Relaxed structures from a DFT study of F on O's site next to interstitial N in HfO2 (P21/c); on the O site with 3 Hf at 2.04 to 2.14 Å

They can include metastable forms, forms that only their symmetry keeps from distorting, and reference structures, such as a clean host or a free molecule. Many lattices were held, and may come from another functional. Learned potentials proposed many of the starting structures, and made any amorphous part.

A supercell with the defect (1 F, 96 Hf, 1 N and 191 O atoms), relaxed in r2SCAN:
289
Lattice="11.9564 0 -10.4611 -14.476 -5.1816 -5.2033 -8.4978 10.3633 -10.4339" pbc="T T T"
Hf -10.127 5.398 -24.573
O -6.587 6.52 -23.604
O -11.203 3.849 -23.379
O -9.387 6.045 -22.675
O -4.276 6.045 -22.685
Hf -12.774 4.963 -22.397
Hf -7.659 4.967 -22.405
Hf -5.446 7.556 -21.971
O -8.828 3.458 -21.686
O -7.015 1.256 -20.99
O -7.018 6.439 -20.992
O -1.921 6.452 -21.008
O -11.634 3.928 -20.765
O -6.521 3.927 -20.77
O -1.411 9.111 -20.78
O -9.811 1.721 -20.064
O -4.706 1.727 -20.074
O -9.82 6.912 -20.064
O -4.709 6.915 -20.074
O 0.396 6.918 -20.087
Hf -13.202 2.8 -19.79
Hf -8.09 2.808 -19.791
Hf -2.99 2.814 -19.812
Hf -2.993 8.008 -19.8
Hf 2.133 7.992 -19.815
Hf -5.88 0.216 -19.36
Hf -10.99 5.398 -19.352
Hf -5.881 5.4 -19.359
Hf -0.839 5.444 -19.393
Hf -16.103 5.396 -19.344
O -14.38 4.311 -19.074
O -9.266 4.32 -19.081
O -4.16 4.325 -19.087
O 0.961 9.5 -19.094
O -7.448 1.333 -18.38
O -2.324 1.35 -18.393
O -12.562 6.514 -18.373
O -7.453 6.518 -18.379
O -2.376 6.544 -18.373
O 2.788 6.532 -18.384
O -6.962 -1.333 -18.161
O 0.852 3.312 -18.249
O -12.067 3.841 -18.156
O -6.956 3.846 -18.161
O -1.868 3.872 -18.159
O -1.839 9.036 -18.165
O -17.182 3.845 -18.145
O -10.254 0.863 -17.468
O -5.133 0.866 -17.463
O -0.016 0.887 -17.466
O -10.252 6.042 -17.451
O -5.148 6.047 -17.458
O -0.042 6.053 -17.487
O 5.103 6.059 -17.481
O -15.363 6.042 -17.445
Hf 1.725 5.017 -17.292
Hf -8.53 -0.214 -17.186
Hf -3.416 -0.223 -17.194
Hf -18.753 4.965 -17.168
Hf -13.636 4.963 -17.176
Hf -8.525 4.966 -17.181
Hf -3.429 4.973 -17.174
Hf -1.224 2.373 -16.797
Hf 3.93 7.561 -16.759
Hf -11.42 2.375 -16.743
Hf -6.314 2.373 -16.747
Hf -11.422 7.556 -16.739
Hf -6.312 7.56 -16.743
Hf -1.201 7.555 -16.748
O -4.584 -1.727 -16.476
O -14.812 3.457 -16.459
O -9.695 3.451 -16.473
O -4.597 3.457 -16.473
O -4.582 8.634 -16.474
O 0.528 8.633 -16.478
F 0.25 3.817 -16.106
O -2.764 -3.921 -15.775
O -12.99 1.266 -15.754
O -7.882 1.254 -15.771
O -2.739 1.277 -15.812
O 2.309 1.281 -15.776
O -12.994 6.438 -15.762
O -7.88 6.438 -15.767
O -2.763 6.437 -15.765
O 2.366 6.442 -15.785
O -2.277 -1.243 -15.554
O -7.387 3.925 -15.551
O 2.728 3.896 -15.588
O -2.272 9.104 -15.55
O -7.385 -1.255 -15.548
O -17.617 3.929 -15.534
O -12.498 3.928 -15.546
O -2.301 3.923 -15.543
O -7.387 9.108 -15.547
O -0.456 -3.449 -14.851
O -10.677 1.726 -14.85
O -5.566 1.721 -14.854
O -0.419 1.734 -14.915
O 4.644 1.733 -14.864
O -0.437 6.877 -14.861
O -5.568 -3.45 -14.847
O -15.796 1.73 -14.83
O -15.799 6.913 -14.832
O -10.685 6.916 -14.839
O -5.568 6.91 -14.847
Hf -8.948 -2.374 -14.565
Hf -3.84 -2.372 -14.574
Hf 1.269 -2.372 -14.584
Hf -19.19 2.804 -14.557
Hf -14.07 2.81 -14.565
Hf -8.957 2.809 -14.57
Hf -3.852 2.815 -14.572
Hf 6.379 2.807 -14.592
Hf -8.957 7.988 -14.567
Hf -3.843 7.985 -14.574
Hf 1.293 2.792 -14.476
Hf -1.609 0.232 -14.157
Hf 3.474 5.399 -14.162
Hf -11.85 0.216 -14.131
Hf -6.742 0.217 -14.134
Hf 3.494 0.214 -14.148
Hf -16.974 5.399 -14.122
Hf -11.853 5.397 -14.13
Hf -6.747 5.398 -14.134
Hf -1.621 5.387 -14.124
O -10.125 -0.869 -13.862
O -5.015 -0.864 -13.865
O 0.1 -0.857 -13.866
O -15.249 4.321 -13.853
O -10.124 4.33 -13.872
O -5.02 4.319 -13.86
O 5.192 4.311 -13.881
O -5.016 9.502 -13.863
O -20.361 4.317 -13.84
O 0.064 4.257 -13.747
O -3.201 -3.844 -13.163
O -13.426 1.334 -13.152
O -8.309 1.335 -13.16
O -3.187 1.332 -13.182
O 7.026 1.336 -13.176
O -13.427 6.519 -13.151
O -8.312 6.517 -13.156
O -3.191 6.511 -13.162
O 1.912 6.504 -13.173
O 1.921 1.333 -13.144
O -12.933 -1.338 -12.926
O -7.816 -1.335 -12.934
O -2.696 -1.33 -12.946
O 2.406 -1.331 -12.948
O -18.049 3.849 -12.922
O -7.815 3.847 -12.947
O -2.713 3.845 -12.931
O 2.421 3.844 -12.932
O -12.937 3.85 -12.94
O -7.819 9.029 -12.934
O -11.112 0.849 -12.263
O -0.869 0.887 -12.264
O 9.339 0.864 -12.255
O -6.001 -4.32 -12.234
O -16.23 0.863 -12.22
O -5.994 0.862 -12.241
O 4.229 0.862 -12.248
O -11.117 6.039 -12.226
O -6.001 6.045 -12.237
O -0.883 6.059 -12.232
Hf -9.389 -0.219 -11.961
Hf -4.273 -0.217 -11.97
Hf 0.836 -0.225 -11.96
Hf 5.956 -0.215 -11.978
Hf -9.393 4.948 -11.954
Hf -14.508 4.963 -11.962
Hf -4.278 4.966 -11.958
Hf -14.504 -0.213 -11.948
Hf 0.832 4.966 -11.938
Hf -7.173 -2.807 -11.519
Hf -2.064 -2.807 -11.531
Hf -17.407 2.373 -11.512
Hf -12.28 2.362 -11.535
Hf -7.172 2.377 -11.526
Hf -2.059 2.377 -11.524
Hf 3.067 2.37 -11.511
Hf 8.165 2.375 -11.542
Hf -12.286 7.558 -11.525
Hf -7.175 7.551 -11.52
Hf -2.062 7.56 -11.525
O -5.446 -1.729 -11.252
O -0.339 -1.727 -11.257
O 4.774 -1.722 -11.269
O -10.535 3.4 -11.314
O -5.442 3.45 -11.253
O 4.782 3.455 -11.261
O -5.45 8.635 -11.253
O -10.566 -1.722 -11.236
O -15.688 3.459 -11.241
O -0.344 3.46 -11.217
O -10.563 8.638 -11.247
O -3.631 -3.926 -10.552
O -8.718 1.233 -10.553
O -3.625 1.255 -10.559
O 6.597 1.257 -10.564
O -8.744 -3.93 -10.542
O -13.872 1.26 -10.539
O 1.482 1.252 -10.548
O -8.75 6.434 -10.541
O -3.63 6.439 -10.549
O -13.365 -1.255 -10.316
O -8.251 -1.268 -10.32
O -3.137 -1.257 -10.332
O 1.974 -1.258 -10.335
O -13.38 3.929 -10.325
O -8.231 3.917 -10.347
O -3.136 3.926 -10.326
O 1.976 3.921 -10.331
O -8.255 9.109 -10.324
O -11.514 1.631 -9.717
O -11.547 -3.455 -9.616
O -6.433 -3.454 -9.622
O -6.425 1.726 -9.625
O -1.321 1.721 -9.628
O 3.797 1.728 -9.63
O -6.43 6.907 -9.63
Hf -4.705 -2.378 -9.353
Hf 0.403 -2.377 -9.356
Hf -9.813 2.753 -9.359
Hf -4.705 2.806 -9.352
Hf -14.934 -2.377 -9.34
Hf -9.821 -2.375 -9.34
Hf 0.401 2.807 -9.345
Hf -12.713 0.215 -8.916
Hf -7.591 0.208 -8.911
Hf -2.494 0.212 -8.916
Hf 2.613 0.217 -8.919
Hf 7.735 0.217 -8.929
Hf -7.607 5.374 -8.922
Hf -2.494 5.398 -8.914
N -10.935 4.436 -8.778
O 4.342 -0.853 -8.652
O -16.109 -0.863 -8.626
O -11.004 -0.879 -8.611
O -5.871 -0.868 -8.634
O -0.765 -0.862 -8.646
O -5.861 4.328 -8.648
O -0.768 4.322 -8.639
O 6.164 1.337 -7.95
O -9.177 -3.851 -7.932
O -9.137 1.298 -7.924
O -4.06 1.334 -7.94
O 1.049 1.331 -7.939
O -4.061 6.519 -7.938
O -13.8 -1.333 -7.703
O -8.682 -1.345 -7.708
O -3.564 -1.338 -7.719
O 1.545 -1.335 -7.725
O -3.566 3.845 -7.713
O -8.569 3.868 -7.713
O -11.98 -4.317 -7.003
O -6.85 0.868 -7.006
O -1.753 0.861 -7.015
O 3.362 0.864 -7.023
Hf -10.249 -0.212 -6.731
Hf -5.138 -0.215 -6.738
Hf -0.029 -0.216 -6.745
Hf 5.088 -0.214 -6.75
Hf -5.145 4.966 -6.743
Hf -13.15 -2.805 -6.291
Hf -8.037 -2.809 -6.3
Hf -8.049 2.38 -6.313
Hf -2.925 2.376 -6.305
Hf 2.19 2.375 -6.309
O -11.431 -1.719 -6.011
O -6.313 -1.73 -6.027
O -1.197 -1.731 -6.035
O -6.32 3.461 -6.017
O -1.198 3.452 -6.033
O -9.611 -3.92 -5.32
O -4.495 1.258 -5.324
O 0.617 1.256 -5.332
O -4.002 -1.255 -5.107
O -9.115 -1.244 -5.101
O -4.004 3.924 -5.104
O -2.184 1.73 -4.404
Hf -5.572 -2.377 -4.132
Hf -3.357 0.218 -3.694
Hf 1.757 0.215 -3.7
O -6.745 -0.86 -3.419
O -1.631 -0.86 -3.423
O 0.186 1.336 -2.722
O -4.435 -1.333 -2.498
Hf -0.889 -0.213 -1.526

A supercell with the defect (1 F, 96 Hf and 191 O atoms, charge +1), relaxed in r2SCAN:
288
Lattice="11.9564 0 -10.4611 -14.476 -5.1816 -5.2033 -8.4978 10.3633 -10.4339" pbc="T T T"
Hf -10.125 5.397 -24.574
O -6.587 6.531 -23.605
O -11.201 3.848 -23.377
O -9.369 6.052 -22.674
O -4.28 6.065 -22.65
Hf -12.768 4.966 -22.395
Hf -7.659 4.961 -22.402
Hf -5.47 7.605 -22.041
O -8.84 3.455 -21.693
O -7.017 1.25 -20.991
O -6.905 6.432 -20.964
O -1.912 6.458 -20.994
O -11.634 3.925 -20.765
O -6.542 3.902 -20.764
O -1.387 9.124 -20.772
O -9.826 1.719 -20.072
O -4.707 1.736 -20.068
O -9.799 6.895 -20.071
O 0.404 6.914 -20.081
F -4.65 6.892 -20.037
Hf -13.203 2.808 -19.783
Hf -8.118 2.782 -19.8
Hf -2.979 2.808 -19.806
Hf 2.137 7.99 -19.808
Hf -2.857 8.052 -19.781
Hf -5.877 0.215 -19.357
Hf -10.991 5.396 -19.352
Hf -0.757 5.396 -19.364
Hf -5.95 5.299 -19.306
Hf -16.104 5.399 -19.342
O -14.379 4.318 -19.073
O -9.26 4.313 -19.072
O -4.161 4.349 -19.11
O 0.967 9.505 -19.092
O -7.448 1.343 -18.374
O -2.333 1.342 -18.388
O -12.558 6.517 -18.375
O -7.458 6.508 -18.378
O -2.335 6.54 -18.394
O 2.776 6.517 -18.394
O -6.953 -1.333 -18.161
O -12.066 3.847 -18.153
O -6.948 3.855 -18.159
O -1.857 3.857 -18.169
O -1.816 9.043 -18.17
O -17.181 3.847 -18.145
O -10.25 0.863 -17.453
O -5.136 0.864 -17.458
O -0.024 0.863 -17.465
O -10.254 6.048 -17.451
O -0.027 6.042 -17.467
O 5.09 6.044 -17.474
O -5.125 6.077 -17.504
O -15.362 6.048 -17.446
Hf -8.528 -0.217 -17.18
Hf -3.409 -0.216 -17.19
Hf -18.752 4.965 -17.166
Hf -13.638 4.967 -17.175
Hf -8.549 4.97 -17.164
Hf -3.411 4.975 -17.189
Hf 1.703 4.964 -17.194
Hf -1.198 2.376 -16.754
Hf 3.91 7.552 -16.768
Hf -11.428 2.372 -16.738
Hf -6.307 2.363 -16.732
Hf -11.427 7.563 -16.737
Hf -6.311 7.561 -16.739
Hf -1.186 7.555 -16.741
O -4.58 -1.726 -16.477
O -14.813 3.459 -16.456
O -9.703 3.453 -16.463
O -4.592 3.471 -16.481
O 0.525 3.456 -16.481
O -4.591 8.646 -16.461
O 0.532 8.637 -16.479
O -2.766 -3.925 -15.774
O -12.995 1.256 -15.76
O -7.88 1.254 -15.764
O -2.768 1.258 -15.776
O 2.348 1.26 -15.783
O -12.994 6.438 -15.76
O -7.88 6.439 -15.766
O -2.766 6.437 -15.779
O 2.344 6.437 -15.782
O -2.27 -1.253 -15.556
O -2.276 3.927 -15.556
O 2.839 3.925 -15.562
O -2.273 9.106 -15.558
O -7.387 -1.256 -15.548
O -17.614 3.929 -15.528
O -12.501 3.925 -15.541
O -7.391 3.925 -15.55
O -7.387 9.107 -15.548
O -0.458 -3.454 -14.858
O -5.56 -3.439 -14.85
O -0.458 1.73 -14.855
O 4.66 1.73 -14.863
O -5.562 6.897 -14.857
O -0.454 6.909 -14.855
O -15.796 1.732 -14.832
O -10.684 1.728 -14.84
O -5.567 1.729 -14.85
O -15.799 6.909 -14.827
O -10.683 6.91 -14.84
Hf -8.956 -2.373 -14.569
Hf -3.833 -2.367 -14.577
Hf 1.258 -2.371 -14.603
Hf -19.185 2.805 -14.556
Hf -14.072 2.809 -14.56
Hf -8.959 2.804 -14.565
Hf -3.84 2.81 -14.575
Hf 1.267 2.808 -14.585
Hf 6.386 2.809 -14.591
Hf -8.959 7.99 -14.567
Hf -3.844 7.989 -14.572
Hf 3.487 0.228 -14.16
Hf -11.856 0.215 -14.127
Hf -6.742 0.213 -14.131
Hf -1.631 0.219 -14.144
Hf -16.971 5.397 -14.118
Hf -11.855 5.394 -14.131
Hf -6.742 5.395 -14.132
Hf -1.628 5.396 -14.139
Hf 3.479 5.39 -14.146
O -10.13 -0.865 -13.857
O -5.013 -0.86 -13.864
O 0.098 -0.858 -13.87
O -10.128 4.32 -13.856
O -5.018 4.315 -13.86
O 0.098 4.321 -13.87
O 5.212 4.321 -13.877
O -5.02 9.495 -13.857
O -20.352 4.322 -13.833
O -15.248 4.326 -13.839
O -3.191 -3.846 -13.161
O -8.312 1.334 -13.154
O -3.198 1.337 -13.163
O 1.914 1.333 -13.171
O 7.022 1.332 -13.175
O -8.311 6.517 -13.156
O -3.197 6.516 -13.163
O 1.914 6.516 -13.169
O -13.425 1.337 -13.149
O -13.425 6.515 -13.148
O 2.408 -1.331 -12.963
O -12.933 -1.337 -12.929
O -7.817 -1.335 -12.937
O -2.7 -1.334 -12.942
O -12.936 3.85 -12.927
O -7.818 3.845 -12.935
O -2.704 3.847 -12.944
O 2.409 3.844 -12.949
O -18.046 3.855 -12.912
O -7.82 9.028 -12.935
O 4.223 0.86 -12.253
O 9.339 0.865 -12.257
O -5.994 -4.312 -12.233
O -16.225 0.865 -12.223
O -11.116 0.862 -12.228
O -6.001 0.861 -12.235
O -0.89 0.86 -12.24
O -11.111 6.044 -12.231
O -6.001 6.044 -12.236
O -0.887 6.045 -12.242
Hf -14.501 -0.216 -11.951
Hf -9.39 -0.216 -11.957
Hf -4.276 -0.216 -11.964
Hf 0.826 -0.204 -11.974
Hf 5.944 -0.212 -11.982
Hf -9.384 4.964 -11.957
Hf -4.276 4.966 -11.964
Hf 0.837 4.965 -11.97
Hf -14.505 4.972 -11.948
Hf -7.176 -2.802 -11.517
Hf -2.059 -2.806 -11.529
Hf -17.399 2.368 -11.511
Hf -12.286 2.376 -11.518
Hf -7.172 2.374 -11.521
Hf -2.063 2.378 -11.526
Hf 3.052 2.374 -11.534
Hf 8.168 2.38 -11.547
Hf -12.272 7.55 -11.529
Hf -7.174 7.557 -11.522
Hf -2.059 7.557 -11.528
O -5.446 -1.729 -11.251
O -0.316 -1.738 -11.256
O -0.333 3.449 -11.258
O -5.447 3.452 -11.251
O 4.777 3.45 -11.265
O -10.561 -1.731 -11.246
O 4.77 -1.737 -11.216
O -15.683 3.463 -11.235
O -10.563 3.455 -11.245
O -10.561 8.637 -11.245
O -5.448 8.635 -11.248
O 1.487 1.245 -10.555
O 6.601 1.256 -10.566
O -3.63 6.438 -10.55
O -8.745 -3.928 -10.543
O -3.622 -3.925 -10.55
O -13.862 1.264 -10.537
O -8.745 1.255 -10.543
O -3.63 1.255 -10.55
O -8.745 6.439 -10.543
O -13.364 -1.253 -10.319
O -8.251 -1.257 -10.324
O -3.132 -1.259 -10.331
O 2.003 -1.278 -10.339
O -13.37 3.937 -10.319
O -8.251 3.926 -10.324
O -3.136 3.925 -10.332
O 1.977 3.921 -10.337
O -8.251 9.109 -10.322
O -11.546 -3.456 -9.619
O -6.434 -3.453 -9.624
O -11.549 1.73 -9.619
O -6.434 1.73 -9.622
O -1.317 1.724 -9.632
O 3.804 1.711 -9.641
O -6.435 6.912 -9.622
Hf -4.708 -2.374 -9.352
Hf 0.404 -2.372 -9.355
Hf -4.708 2.807 -9.352
Hf 0.404 2.807 -9.357
Hf -14.935 -2.373 -9.342
Hf -9.823 -2.374 -9.345
Hf -9.821 2.805 -9.348
Hf -12.719 0.218 -8.904
Hf -7.606 0.215 -8.911
Hf -2.495 0.217 -8.917
Hf 2.628 0.212 -8.923
Hf 7.761 0.25 -8.924
Hf -7.606 5.397 -8.911
Hf -2.492 5.398 -8.918
O -16.108 -0.859 -8.628
O -10.994 -0.861 -8.634
O -5.88 -0.861 -8.64
O -0.765 -0.868 -8.648
O 4.34 -0.919 -8.638
O -10.998 4.317 -8.632
O -5.88 4.321 -8.641
O -0.766 4.32 -8.647
O 6.164 1.334 -7.952
O -9.178 -3.847 -7.932
O -9.177 1.335 -7.932
O -4.062 1.335 -7.939
O 1.058 1.329 -7.949
O -4.061 6.52 -7.938
O -13.798 -1.334 -7.707
O -8.683 -1.336 -7.712
O -3.57 -1.334 -7.719
O 1.546 -1.342 -7.729
O -8.685 3.848 -7.713
O -3.569 3.848 -7.719
O -11.98 -4.32 -7.004
O -6.868 0.861 -7.01
O -1.75 0.861 -7.02
O 3.37 0.862 -7.035
Hf -10.253 -0.213 -6.738
Hf -5.141 -0.215 -6.74
Hf -0.027 -0.215 -6.746
Hf 5.087 -0.216 -6.746
Hf -5.141 4.963 -6.742
Hf -13.156 -2.809 -6.298
Hf -8.039 -2.806 -6.299
Hf -8.038 2.377 -6.303
Hf -2.924 2.375 -6.306
Hf 2.19 2.375 -6.313
O -11.429 -1.729 -6.027
O -6.314 -1.728 -6.023
O -1.199 -1.728 -6.034
O -6.312 3.452 -6.028
O -1.199 3.454 -6.036
O -9.609 -3.925 -5.319
O -4.495 1.256 -5.326
O 0.619 1.256 -5.336
O -9.118 -1.252 -5.103
O -4.004 -1.256 -5.104
O -4.001 3.924 -5.107
O -2.185 1.73 -4.407
Hf -5.573 -2.377 -4.129
Hf -3.357 0.218 -3.694
Hf 1.757 0.216 -3.7
O -6.758 -0.874 -3.402
O -1.634 -0.862 -3.422
O 0.185 1.336 -2.723
O -4.441 -1.335 -2.49
Hf -0.89 -0.213 -1.525

A supercell with the defect (96 Hf, 1 N and 191 O atoms, charge -1), relaxed in r2SCAN:
288
Lattice="11.9564 0 -10.4611 -14.476 -5.1816 -5.2033 -8.4978 10.3633 -10.4339" pbc="T T T"
Hf -10.128 5.397 -24.573
O -6.583 6.516 -23.603
O -11.204 3.847 -23.377
O -9.385 6.043 -22.675
O -4.272 6.042 -22.682
Hf -12.792 4.975 -22.4
Hf -7.66 4.965 -22.405
Hf -5.444 7.556 -21.969
O -8.832 3.452 -21.693
O -7.015 1.256 -20.992
O -7.015 6.436 -20.992
O -1.901 6.438 -21
O -11.637 3.923 -20.761
O -6.522 3.926 -20.771
O -1.41 9.108 -20.775
O -9.818 1.73 -20.063
O -4.706 1.731 -20.071
O -9.813 6.906 -20.065
O -4.705 6.91 -20.071
O 0.409 6.911 -20.078
Hf -13.206 2.808 -19.785
Hf -8.092 2.807 -19.794
Hf -2.976 2.806 -19.801
Hf -2.976 7.991 -19.799
Hf 2.135 7.99 -19.806
Hf -5.878 0.215 -19.36
Hf -16.104 5.401 -19.35
Hf -10.991 5.398 -19.353
Hf -5.877 5.398 -19.358
Hf -0.762 5.396 -19.364
O -14.38 4.308 -19.065
O -9.263 4.32 -19.081
O -4.151 4.32 -19.088
O 0.959 9.497 -19.096
O -7.448 1.336 -18.382
O -2.337 1.335 -18.387
O -12.557 6.514 -18.372
O -7.447 6.516 -18.38
O -2.335 6.516 -18.387
O 2.778 6.516 -18.394
O -6.954 -1.337 -18.166
O -12.064 3.845 -18.151
O -6.953 3.847 -18.159
O -1.841 3.846 -18.165
O -1.843 9.026 -18.164
O -17.181 3.844 -18.144
O -10.251 0.862 -17.455
O -5.138 0.862 -17.46
O -0.026 0.869 -17.466
O -10.248 6.044 -17.451
O -5.137 6.043 -17.458
O -0.024 6.043 -17.464
O 5.089 6.044 -17.47
O -15.356 6.048 -17.446
Hf -8.524 -0.217 -17.185
Hf -3.411 -0.216 -17.188
Hf -18.747 4.971 -17.173
Hf -13.638 4.965 -17.176
Hf -8.526 4.965 -17.181
Hf -3.41 4.966 -17.189
Hf 1.703 4.962 -17.196
Hf -1.196 2.374 -16.753
Hf -1.198 7.556 -16.75
Hf 3.914 7.559 -16.76
Hf -11.423 2.372 -16.738
Hf -6.308 2.374 -16.747
Hf -11.424 7.558 -16.741
Hf -6.309 7.558 -16.745
O -4.584 -1.727 -16.476
O -14.81 3.452 -16.459
O -9.696 3.451 -16.469
O -4.582 3.454 -16.477
O 0.527 3.455 -16.478
O -4.587 8.637 -16.471
O 0.528 8.632 -16.478
O -2.765 -3.926 -15.777
O -12.992 1.256 -15.761
O -7.878 1.256 -15.773
O -2.765 1.256 -15.775
O 2.349 1.258 -15.782
O -12.992 6.437 -15.76
O -7.88 6.437 -15.768
O -2.768 6.433 -15.775
O 2.348 6.437 -15.782
O -7.385 -1.255 -15.569
O -2.274 -1.255 -15.553
O -2.274 3.926 -15.553
O 2.84 3.926 -15.561
O -2.27 9.09 -15.551
O -17.613 3.927 -15.534
O -12.499 3.925 -15.54
O -7.386 3.925 -15.547
O -7.386 9.107 -15.548
O -5.565 -3.454 -14.854
O -0.457 -3.454 -14.853
O -5.564 1.729 -14.856
O -0.455 1.729 -14.854
O 4.659 1.727 -14.86
O -0.456 6.907 -14.853
O -15.798 1.73 -14.832
O -10.676 1.721 -14.846
O -15.795 6.906 -14.833
O -10.682 6.912 -14.839
O -5.57 6.908 -14.848
Hf -8.955 -2.372 -14.571
Hf -3.843 -2.374 -14.576
Hf 1.269 -2.373 -14.581
Hf -19.184 2.809 -14.557
Hf -14.068 2.804 -14.561
Hf -8.955 2.803 -14.566
Hf -3.844 2.807 -14.576
Hf 1.273 2.808 -14.584
Hf 6.383 2.806 -14.593
Hf -8.956 7.991 -14.569
Hf -3.843 7.989 -14.575
Hf 3.484 5.397 -14.15
Hf -11.842 0.21 -14.11
Hf -6.743 0.213 -14.142
Hf -1.629 0.217 -14.141
Hf 3.486 0.217 -14.148
Hf -16.968 5.398 -14.121
Hf -11.855 5.399 -14.127
Hf -6.744 5.398 -14.133
Hf -1.627 5.397 -14.14
O -5.01 -0.861 -13.868
O 0.097 -0.86 -13.868
O -10.13 4.318 -13.857
O -5.019 4.316 -13.861
O 0.099 4.32 -13.869
O 5.211 4.32 -13.879
O -5.018 9.494 -13.858
O -10.141 -0.889 -13.844
O -20.356 4.321 -13.843
O -15.242 4.319 -13.85
O -3.197 -3.845 -13.165
O -13.43 1.334 -13.151
O -8.3 1.336 -13.163
O -3.194 1.338 -13.165
O 1.915 1.335 -13.171
O 7.027 1.334 -13.177
O -8.312 6.517 -13.157
O -3.198 6.515 -13.163
O 1.915 6.516 -13.17
O -13.427 6.517 -13.149
O -7.803 -1.333 -12.991
O -12.947 -1.337 -12.932
O -2.702 -1.335 -12.942
O 2.407 -1.335 -12.945
O -18.046 3.846 -12.922
O -12.932 3.846 -12.929
O -2.706 3.848 -12.941
O 2.408 3.847 -12.949
O -7.82 3.851 -12.936
O -7.821 9.026 -12.933
O -5.988 0.871 -12.252
O 9.342 0.864 -12.26
O -6.003 -4.322 -12.24
O -16.231 0.862 -12.221
O -11.113 0.872 -12.229
O -0.887 0.863 -12.243
O 4.226 0.862 -12.249
O -11.116 6.046 -12.229
O -5.999 6.048 -12.237
O -0.888 6.043 -12.24
Hf -4.278 -0.22 -11.965
Hf 0.838 -0.216 -11.97
Hf 5.953 -0.217 -11.974
Hf -14.5 4.964 -11.95
Hf -9.39 4.965 -11.954
Hf -4.275 4.965 -11.963
Hf 0.84 4.965 -11.967
Hf -14.502 -0.217 -11.95
Hf -9.356 -0.238 -11.926
Hf -7.214 -2.751 -11.492
Hf -2.062 -2.807 -11.528
Hf -17.401 2.374 -11.509
Hf -12.28 2.367 -11.517
Hf -7.172 2.37 -11.527
Hf -2.061 2.374 -11.528
Hf 3.053 2.374 -11.535
Hf 8.166 2.374 -11.545
Hf -12.288 7.558 -11.514
Hf -7.174 7.558 -11.524
Hf -2.059 7.557 -11.529
O -5.43 -1.737 -11.257
O -0.334 -1.729 -11.258
O 4.779 -1.73 -11.265
O -0.335 3.453 -11.259
O 4.774 3.458 -11.267
O -5.447 8.637 -11.25
O -10.629 -1.697 -11.245
O -15.676 3.452 -11.239
O -10.572 3.47 -11.238
O -5.449 3.462 -11.249
O -10.561 8.635 -11.245
O -3.621 -3.929 -10.552
O -8.759 1.318 -10.56
O -3.628 1.255 -10.553
O 1.481 1.256 -10.56
O 6.599 1.256 -10.565
O -3.631 6.438 -10.551
O -8.75 -3.963 -10.537
O -13.859 1.257 -10.539
O -8.745 6.443 -10.545
O -13.379 -1.256 -10.314
N -8.258 -1.253 -10.349
O -3.13 -1.257 -10.329
O 1.975 -1.258 -10.338
O -13.37 3.929 -10.314
O -8.248 3.94 -10.325
O -3.138 3.925 -10.33
O 1.975 3.924 -10.337
O -8.251 9.109 -10.323
O -11.545 -3.479 -9.643
O -6.409 -3.482 -9.628
O -11.547 1.727 -9.618
O -6.423 1.711 -9.644
O -1.319 1.726 -9.632
O 3.796 1.72 -9.648
O -6.434 6.912 -9.623
Hf -4.713 -2.376 -9.355
Hf 0.406 -2.374 -9.358
Hf -9.788 -2.343 -9.37
Hf -4.718 2.8 -9.356
Hf 0.406 2.808 -9.358
Hf -14.936 -2.375 -9.339
Hf -9.815 2.802 -9.348
Hf -7.629 0.183 -8.952
Hf -12.715 0.213 -8.904
Hf -2.495 0.214 -8.917
Hf 2.624 0.217 -8.926
Hf 7.735 0.229 -8.914
Hf -7.608 5.399 -8.911
Hf -2.495 5.396 -8.917
O 4.343 -0.87 -8.656
O -16.11 -0.861 -8.626
O -11.013 -0.875 -8.613
O -5.871 -0.868 -8.631
O -0.769 -0.865 -8.646
O -10.998 4.318 -8.628
O -5.882 4.319 -8.639
O -0.773 4.319 -8.648
O 1.047 1.33 -7.951
O -9.164 -3.845 -7.93
O -9.185 1.329 -7.938
O -4.06 1.336 -7.94
O 6.15 1.341 -7.948
O -4.065 6.518 -7.939
O -13.802 -1.336 -7.701
O -8.691 -1.329 -7.68
O -3.562 -1.336 -7.716
O 1.543 -1.337 -7.725
O -8.682 3.844 -7.713
O -3.572 3.847 -7.717
O -11.975 -4.314 -7.009
O -6.86 0.864 -7.003
O -1.75 0.865 -7.02
O 3.365 0.864 -7.04
Hf 5.09 -0.214 -6.753
Hf -10.255 -0.218 -6.734
Hf -5.151 -0.215 -6.746
Hf -0.026 -0.216 -6.748
Hf -5.141 4.964 -6.741
Hf -13.151 -2.807 -6.292
Hf -8.042 -2.808 -6.302
Hf -8.034 2.36 -6.31
Hf -2.926 2.374 -6.307
Hf 2.188 2.369 -6.308
O -11.433 -1.724 -6.009
O -6.315 -1.729 -6.021
O -1.198 -1.729 -6.034
O -6.312 3.454 -6.027
O -1.206 3.457 -6.034
O -9.611 -3.925 -5.319
O -4.493 1.257 -5.326
O 0.599 1.253 -5.333
O -9.12 -1.257 -5.089
O -4.003 -1.257 -5.105
O -4.003 3.927 -5.108
O -2.187 1.729 -4.406
Hf -5.574 -2.374 -4.13
Hf -3.359 0.217 -3.696
Hf 1.764 0.226 -3.708
O -6.748 -0.866 -3.411
O -1.631 -0.861 -3.425
O 0.188 1.335 -2.722
O -4.434 -1.334 -2.494
Hf -0.889 -0.216 -1.526
